Relaxed point defects in Al8SbAs7 (F-43m)

Each is one defect in a periodic cell, named by the atoms that it adds and removes. Nearby atoms may have rearranged, and its site needn't be the most stable one. Unless it was free, the lattice is the bulk crystal's, which may come from another functional.

Cd in place of one Al atom (Al31As28CdSb4, charge -1), relaxed in r2SCAN:
64
Lattice="0 11.4845 0 -11.4845 0 0 0 0 11.4845" pbc="T T T"
As -5.745 0.019 0.01
Sb 0 0.002 0
As -2.864 2.857 0.016
As -11.463 5.739 0.009
As -8.626 8.619 0.015
Al -4.307 1.433 1.426
Al -1.431 4.313 1.43
Al -10.05 7.177 1.426
Al -7.171 10.052 1.43
Al -9.989 1.494 1.489
Al -7.231 4.252 1.487
Al -4.248 7.235 1.488
Al -1.494 9.99 1.489
As -2.867 0.024 2.85
As -8.626 5.746 2.85
As -5.737 2.857 2.85
As -0.003 2.872 2.866
As -2.869 5.738 2.87
As -11.46 8.617 2.85
As -5.744 8.615 2.87
As -8.611 11.481 2.867
Al -7.232 1.491 4.247
Al -9.993 4.252 4.246
Al -1.475 7.255 4.229
Al -4.227 10.009 4.229
Al -1.432 1.434 4.309
Al -4.334 4.299 4.296
Al -7.185 7.151 4.295
Al -10.049 10.05 4.309
As -11.465 0.018 5.735
As -8.624 2.86 5.738
As -2.867 2.877 5.733
As -5.82 5.664 5.656
Sb -0.006 5.741 5.738
As -8.606 8.617 5.734
As -2.778 8.705 5.651
Sb -5.741 11.479 5.737
Al -7.18 4.303 7.146
Al -1.416 10.067 7.146
Al -10.049 1.434 7.166
Al -4.248 1.492 7.228
Al -9.991 7.235 7.228
Cd -4.297 7.186 7.158
Al -1.475 4.234 7.255
Al -7.248 10.009 7.255
As -8.628 0.024 8.613
As -11.459 2.855 8.612
As -5.741 2.879 8.608
As -8.605 5.742 8.607
As -0.006 8.614 8.608
As -2.87 11.477 8.608
As -2.788 5.668 8.688
As -5.816 8.696 8.689
Al -7.17 1.438 10.045
Al -1.493 1.49 9.987
Al -4.224 4.239 10.001
Al -10.045 4.313 10.044
Al -7.244 7.258 10.001
Al -9.995 9.992 9.988
Al -1.417 7.148 10.062
Al -4.336 10.066 10.061
As -8.61 2.874 11.475
Sb -5.74 5.742 11.475
As -2.869 8.615 11.47

Cd in place of one Al atom (Al31As28CdSb4, charge +1), relaxed in r2SCAN:
64
Lattice="0 11.4845 0 -11.4845 0 0 0 0 11.4845" pbc="T T T"
As -2.889 2.896 0.017
As -8.592 8.598 0.016
Al -4.32 1.429 1.43
Al -1.472 4.367 1.443
Al -10.061 7.169 1.429
Al -7.123 10.019 1.441
Al -7.233 4.257 1.458
Al -4.243 7.248 1.498
Cd -9.925 1.568 1.552
Al -1.523 9.966 1.554
As -2.887 0.013 2.884
As -5.748 2.876 2.853
As -0.158 2.938 2.932
As -8.613 5.743 2.854
As -2.899 5.765 2.886
As -11.477 8.601 2.885
As -5.726 8.593 2.885
As -8.553 11.333 2.932
Al -7.238 1.506 4.233
Al -9.982 4.252 4.233
Al -1.469 1.433 4.345
Al -4.33 4.316 4.308
Al -7.171 7.159 4.308
Al -1.506 7.25 4.261
Al -10.058 10.021 4.345
Al -4.239 9.984 4.26
As 0 0.006 5.739
As -8.623 2.866 5.73
As -2.891 2.888 5.745
As -5.742 5.745 5.744
Sb -0.011 5.747 5.743
As -8.601 8.599 5.743
Sb -5.741 11.477 5.741
As -2.867 8.623 5.768
Al -10.058 1.431 7.166
Al -4.239 1.534 7.245
Al -7.174 4.315 7.158
Al -1.501 4.254 7.24
Al -4.313 7.178 7.179
Al -9.955 7.252 7.245
Al -7.234 9.988 7.239
Al -1.419 10.071 7.174
As -8.596 0.024 8.599
As -11.465 2.892 8.6
As -5.74 2.886 8.594
As -8.604 5.75 8.593
As -2.866 5.761 8.613
As -5.729 8.624 8.613
As -0.008 8.624 8.622
As -2.866 11.482 8.622
Al -7.147 1.45 10.033
Al -1.496 1.584 9.992
Al -10.039 4.343 10.033
Al -4.248 4.266 9.984
Al -7.221 7.239 9.984
Al -9.905 9.993 9.992
Al -1.43 7.174 10.066
Al -4.316 10.061 10.066
As -8.547 2.943 11.357
Sb -0.103 11.388 11.409
As -5.745 0.004 11.483
As -0.002 5.744 11.482
Sb -5.729 5.758 11.479
As -2.871 8.619 11.476

Cd in place of one Al atom (Al31As28CdSb4, atomic moments summing to 0.5 μB), relaxed in r2SCAN:
64
Lattice="0 11.4845 0 -11.4845 0 0 0 0 11.4845" pbc="T T T"
As -2.891 2.886 0.01
As -8.601 8.595 0.011
Al -4.324 1.424 1.428
Al -1.47 4.344 1.444
Al -10.062 7.162 1.428
Al -7.142 10.015 1.443
Cd -9.921 1.564 1.54
Al -7.235 4.251 1.457
Al -4.247 7.238 1.491
Al -1.515 9.971 1.526
As -2.887 0.004 2.879
As -5.755 2.865 2.858
As -0.143 2.935 2.935
As -8.62 5.731 2.858
As -2.898 5.756 2.881
As -11.482 8.599 2.879
As -5.73 8.588 2.88
As -8.55 11.342 2.935
Al -7.241 1.476 4.239
Al -10.01 4.245 4.239
Al -1.467 1.435 4.334
Al -4.331 4.305 4.304
Al -7.18 7.155 4.304
Al -1.503 7.234 4.256
Al -10.051 10.018 4.334
Al -4.252 9.982 4.256
As -8.625 2.861 5.727
As -2.895 2.879 5.747
As -5.747 5.738 5.739
Sb -0.006 5.747 5.748
As -8.607 8.592 5.747
Sb -5.738 11.48 5.747
As -0.006 11.48 5.734
As -2.871 8.614 5.757
Al -10.061 1.425 7.163
Al -4.245 1.506 7.24
Al -7.182 4.304 7.157
Al -1.503 4.251 7.232
Al -9.98 7.241 7.24
Al -4.316 7.17 7.174
Al -7.235 9.983 7.232
Al -1.428 10.058 7.174
As -8.604 0.011 8.599
As -11.475 2.882 8.6
As -5.737 2.878 8.59
As -8.608 5.749 8.589
As -2.873 5.751 8.612
As -5.735 8.613 8.612
As -0.005 8.619 8.621
As -2.867 11.48 8.621
Al -7.151 1.443 10.026
Al -1.502 1.544 9.99
Al -10.042 4.334 10.026
Al -4.259 4.256 9.985
Al -7.23 7.227 9.986
Al -9.941 9.984 9.99
Al -1.434 7.169 10.059
Al -4.317 10.052 10.059
As -8.536 2.949 11.349
Sb -0.074 11.411 11.426
As -0.007 5.735 11.48
Sb -5.731 5.754 11.482
As -2.873 8.613 11.477
As -5.75 11.479 11.48
